Relaxed structures: P63/mmc Co(0001) on Fm-3m CdF2(111)

9 cells of Co(0001) on 4 of CdF2(111), with [1-210] along [10-1]; the film is strained by +2.8% and +2.8% in the plane and −3.1% along its normal. The learned potential PET-MAD placed the film on the substrate, for up to three pairs of terminations. DFT then relaxed up to 6 Å on each side of the interface, with the rest of the substrate held and the rest of the film rigid, and the same atoms of each slab alone.

The interface (Cd24Co54F48), relaxed in r2SCAN+rVV10:
126
Lattice="7.6063 0 0 -3.8031 6.5872 0 0 0 43.2" pbc="T T F"
F 0.002 0.004 7.159
F 3.805 0.004 7.159
F -1.9 3.297 7.159
F 1.903 3.297 7.159
Cd 1.905 1.1 7.937
Cd 5.708 1.1 7.937
Cd 0.004 4.394 7.937
Cd 3.807 4.394 7.937
F 0.002 2.197 8.733
F 3.805 2.197 8.733
F -1.899 5.491 8.733
F 1.904 5.491 8.733
F 1.903 1.099 10.276
F 5.706 1.099 10.276
F 0.001 4.393 10.276
F 3.804 4.393 10.276
Cd 0.001 2.196 11.039
Cd 3.804 2.196 11.039
Cd -1.901 5.489 11.039
Cd 1.902 5.489 11.039
F 0 0 11.822
F 3.803 0 11.822
F -1.902 3.293 11.822
F 1.901 3.293 11.822
F 0 2.196 13.36
F 3.803 2.196 13.36
F -1.902 5.489 13.36
F 1.902 5.489 13.36
Cd 0 0 14.137
Cd 3.803 0 14.137
Cd -1.902 3.294 14.137
Cd 1.902 3.294 14.137
F 1.902 1.098 14.913
F 5.705 1.098 14.913
F 0 4.391 14.913
F 3.803 4.391 14.913
F 0 0 16.466
F 3.803 0 16.466
F -1.902 3.294 16.466
F 1.902 3.294 16.466
Cd 1.902 1.098 17.242
Cd 5.705 1.098 17.242
Cd 0 4.391 17.242
Cd 3.803 4.391 17.242
F 0 2.196 18.018
F 3.803 2.196 18.018
F -1.902 5.489 18.018
F 1.902 5.489 18.018
F 3.803 4.392 19.535
F 1.876 1.112 19.568
F 5.729 1.112 19.568
F -0.002 4.362 19.567
Cd -0.001 2.196 20.281
Cd 3.803 2.166 20.346
Cd -1.877 5.503 20.346
Cd 1.875 5.503 20.346
F 3.802 0 21.05
F 1.985 3.341 21.116
F 5.619 3.341 21.116
F 3.801 6.49 21.113
F -0.001 2.195 22.457
F 3.801 2.062 22.78
F -1.786 5.556 22.778
F 1.784 5.554 22.779
Cd 1.918 3.303 23.353
Cd 5.684 3.304 23.354
Cd 3.802 6.565 23.35
Cd -0.001 6.586 23.894
F 3.801 4.394 24.204
F 1.576 1.282 24.297
F 6.026 1.282 24.294
F -0.002 4.015 24.298
Co 1.278 1.441 26.33
Co 6.314 1.441 26.327
Co -0.007 3.668 26.329
Co 3.796 1.425 26.416
Co 2.562 3.666 26.441
Co 5.027 3.667 26.44
Co 3.795 5.801 26.436
Co -1.252 5.856 26.416
Co 1.236 5.857 26.416
Co -0.01 0.733 28.252
Co 2.51 0.729 28.281
Co 5.079 0.729 28.281
Co -1.265 2.909 28.253
Co 1.246 2.909 28.254
Co 3.793 2.905 28.309
Co -2.536 5.118 28.307
Co -0.009 5.092 28.282
Co 2.519 5.116 28.307
Co 3.797 1.444 30.316
Co 1.26 1.45 30.31
Co 6.333 1.45 30.31
Co -0.007 3.645 30.311
Co 2.526 3.644 30.316
Co 5.067 3.644 30.315
Co -1.269 5.844 30.315
Co 1.255 5.845 30.316
Co 3.797 5.845 30.316
Co -0.009 0.72 32.249
Co 2.527 0.72 32.249
Co 5.062 0.72 32.249
Co -1.277 2.915 32.249
Co 1.259 2.915 32.249
Co 3.794 2.915 32.249
Co -2.544 5.111 32.249
Co -0.009 5.111 32.249
Co 2.527 5.111 32.249
Co 1.259 1.451 34.189
Co 3.794 1.451 34.189
Co 6.33 1.451 34.189
Co -0.009 3.647 34.189
Co 2.526 3.647 34.189
Co 5.062 3.647 34.189
Co -1.277 5.843 34.189
Co 1.259 5.843 34.189
Co 3.794 5.843 34.189
Co -0.009 0.72 36.128
Co 2.527 0.72 36.128
Co 5.062 0.72 36.128
Co -1.277 2.915 36.128
Co 1.259 2.915 36.128
Co 3.794 2.915 36.128
Co -2.544 5.111 36.128
Co -0.009 5.111 36.128
Co 2.527 5.111 36.128

The strained slab of P63/mmc Co(0001) alone (Co54), relaxed in r2SCAN+rVV10:
54
Lattice="7.6063 0 0 -3.8031 6.5872 0 0 0 23.04" pbc="T T F"
Co 1.259 1.452 6.647
Co 3.795 1.452 6.647
Co 6.33 1.452 6.647
Co -0.009 3.647 6.647
Co 2.527 3.647 6.647
Co 5.062 3.647 6.647
Co -1.276 5.843 6.647
Co 1.259 5.843 6.647
Co 3.795 5.843 6.647
Co -0.009 0.72 8.531
Co 2.526 0.72 8.531
Co 5.062 0.72 8.531
Co -1.277 2.916 8.531
Co 1.259 2.916 8.531
Co 3.794 2.916 8.531
Co -2.544 5.111 8.531
Co -0.009 5.111 8.531
Co 2.527 5.111 8.531
Co 1.261 1.45 10.557
Co 3.797 1.45 10.557
Co 6.332 1.45 10.557
Co -0.006 3.646 10.557
Co 2.529 3.646 10.557
Co 5.065 3.646 10.557
Co -1.274 5.842 10.557
Co 1.261 5.842 10.557
Co 3.797 5.842 10.557
Co -0.008 0.719 12.49
Co 2.527 0.719 12.49
Co 5.063 0.719 12.49
Co -1.276 2.915 12.49
Co 1.26 2.915 12.49
Co 3.795 2.915 12.49
Co -2.544 5.111 12.49
Co -0.008 5.111 12.49
Co 2.527 5.111 12.49
Co 1.26 1.451 14.429
Co 3.795 1.451 14.429
Co 6.33 1.451 14.429
Co -0.008 3.647 14.429
Co 2.527 3.647 14.429
Co 5.063 3.647 14.429
Co -1.276 5.843 14.429
Co 1.259 5.843 14.429
Co 3.795 5.843 14.429
Co -0.008 0.719 16.369
Co 2.527 0.719 16.369
Co 5.063 0.719 16.369
Co -1.276 2.915 16.369
Co 1.26 2.915 16.369
Co 3.795 2.915 16.369
Co -2.544 5.111 16.369
Co -0.008 5.111 16.369
Co 2.527 5.111 16.369
